Relaxed surfaces of Pd5Te6 (C2/m)

Miller indices refer to the conventional cell with roughly a = 7.2 Å, b = 11.2 Å, c = 7.0 Å, beta = 106.4°. A slab's termination, or an adsorbate's site, needn't be the most stable one. Unless it was free, the lattice is the bulk crystal's, which may come from another functional.

A (120) slab with Te6 beyond the crystal's formula (Pd30Te42), relaxed in r2SCAN:
72
Lattice="6.9207 0 0 2.4334 17.4288 0 0 0 30.6631" pbc="T T F"
Te 5.795 6.108 7.097
Te 5.074 8.755 7.526
Pd 3.549 6.722 8.328
Te 2.354 4.428 8.614
Te 1.367 7.802 9.359
Pd 6.96 5.496 9.502
Te 8.498 15.023 9.588
Te 5.01 15.359 9.843
Te 5.821 3.086 9.944
Te 6.787 11.7 9.924
Pd 5.873 9.163 10.068
Te 4.86 6.752 10.785
Pd 3.482 3.902 10.935
Pd 7.019 16.716 10.852
Pd 4.698 12.922 10.993
Pd 3.021 16.751 10.951
Te 3.77 10.409 11.267
Te 2.626 0.983 11.365
Pd 2.499 7.719 11.734
Te 1.305 4.984 11.923
Te 2.435 13.734 12.032
Pd 8.081 11.439 12.231
Pd 6.872 2.795 12.368
Te 7.123 8.961 12.612
Te 5.945 0.374 12.861
Te 4.36 3.72 13.445
Te 5.713 12.418 13.592
Pd 4.651 10.019 13.767
Pd 3.48 1.214 13.876
Te 3.291 7.633 14.341
Te 4.786 16.223 14.514
Pd 2.312 5.049 14.62
Pd 3.576 13.727 14.629
Te 1.148 2.605 14.732
Te 2.252 11.312 14.671
Pd 8.011 8.791 15.317
Pd 2.56 17.352 15.346
Te 6.989 6.109 15.931
Pd 5.826 3.665 16.043
Pd 6.995 12.416 16.034
Te 8.319 14.831 15.992
Te 5.785 9.92 16.149
Te 4.847 1.081 16.322
Pd 4.657 7.501 16.787
Pd 5.92 16.124 16.896
Te 4.857 13.726 17.071
Te 3.777 4.995 17.218
Te 2.193 8.341 17.802
Te 3.448 17.182 18.051
Pd 1.265 5.92 18.295
Pd 2.49 14.705 18.432
Te 8.136 12.409 18.631
Te 6.833 3.73 18.741
Pd 5.639 0.995 18.929
Te 5.512 7.731 19.298
Te 6.801 15.734 19.396
Pd 4.655 4.812 19.728
Pd 7.55 9.392 19.712
Pd 5.873 13.221 19.67
Pd 3.552 9.427 19.811
Te 3.278 1.963 19.879
Pd 4.697 16.98 20.595
Te 2.316 5.628 20.719
Te 3.784 14.444 20.739
Te 5.561 10.784 20.82
Te 2.073 11.12 21.075
Pd 1.178 3.218 21.161
Te 6.77 0.913 21.304
Te 5.783 4.287 22.049
Pd 4.589 1.992 22.335
Te 5.497 17.389 23.137
Te 2.343 2.607 23.566
